Relaxed structures: Si0.875Sn0.125/Ge on Si(001)

Each layer is strained to the substrate's lattice, and an alloy is one quasirandom cell.

A superlattice of the two layers (Ge48Si43Sn5), relaxed in r2SCAN:
96
Lattice="7.682 0 0 0 7.682 0 0 0 34.4362" pbc="T T T"
Si 7.664 3.877 0.719
Si 7.679 7.636 0.743
Si 3.866 3.838 0.758
Si 3.854 7.676 0.782
Si 1.906 3.87 2.044
Si 5.784 3.855 2.135
Si 1.908 7.64 2.108
Si 5.785 7.653 2.14
Si 1.805 1.945 3.341
Si 5.885 1.914 3.459
Si 1.937 5.719 3.494
Si 5.754 5.753 3.554
Si 0.064 1.941 4.872
Sn 3.789 1.938 4.876
Si 0.033 5.731 4.864
Si 3.817 5.719 4.935
Si 0.148 7.664 6.171
Si 0.04 3.853 6.286
Si 3.686 7.571 6.328
Si 3.826 3.922 6.443
Sn 5.803 0.063 7.655
Si 5.816 3.797 7.669
Si 1.885 3.877 7.777
Si 1.865 7.634 7.767
Si 1.81 1.917 9.073
Si 5.895 2.049 9.172
Si 1.892 5.757 9.223
Sn 5.758 5.663 9.351
Sn 3.824 1.945 10.617
Si 0.039 1.953 10.616
Si 0.142 5.754 10.74
Si 3.677 5.749 10.763
Si 0.026 0.014 12.015
Si 0.058 3.847 12.059
Si 3.783 3.928 12.199
Si 3.811 7.605 12.156
Si 5.802 3.887 13.421
Si 5.802 7.644 13.417
Si 1.874 3.852 13.536
Si 1.874 7.681 13.479
Si 5.871 1.924 14.714
Si 1.804 1.911 14.814
Si 1.887 5.779 14.893
Si 5.791 5.767 14.862
Sn 3.865 1.918 16.245
Si 7.651 1.918 16.225
Si 3.846 5.771 16.227
Si 7.672 5.77 16.266
Ge 7.664 0.01 17.663
Ge 7.669 3.837 17.652
Ge 3.846 3.966 17.755
Ge 3.851 7.562 17.766
Ge 1.892 3.861 19.156
Ge 5.784 3.868 19.175
Ge 1.892 7.665 19.16
Ge 5.784 7.658 19.187
Ge 1.923 1.923 20.601
Ge 5.755 1.924 20.611
Ge 1.881 5.762 20.643
Ge 5.796 5.76 20.665
Ge 0 1.922 22.072
Ge 3.837 1.922 22.077
Ge 0.003 5.761 22.142
Ge 3.834 5.761 22.073
Ge 3.838 3.843 23.543
Ge 3.838 7.681 23.542
Ge 0.001 0.017 23.562
Ge 0.001 3.825 23.563
Ge 1.924 0.004 25.015
Ge 5.756 0.004 25.013
Ge 1.924 3.836 25.014
Ge 5.756 3.837 25.013
Ge 1.924 1.921 26.477
Ge 5.758 1.92 26.478
Ge 1.921 5.76 26.472
Ge 5.761 5.761 26.473
Ge 0.002 1.921 27.935
Ge 3.839 1.921 27.934
Ge 0.002 5.759 27.937
Ge 3.84 5.759 27.937
Ge 0.005 0 29.398
Ge 3.838 0.004 29.392
Ge 0.003 3.839 29.402
Ge 3.84 3.835 29.397
Ge 5.758 0.006 30.845
Ge 1.926 0.003 30.863
Ge 1.926 3.834 30.866
Ge 5.758 3.832 30.857
Ge 1.92 1.916 32.338
Ge 5.767 1.912 32.323
Ge 1.937 5.76 32.316
Ge 5.748 5.766 32.29
Ge 7.67 5.763 33.729
Ge 3.852 1.911 33.798
Ge 7.676 1.91 33.807
Ge 3.857 5.763 33.793
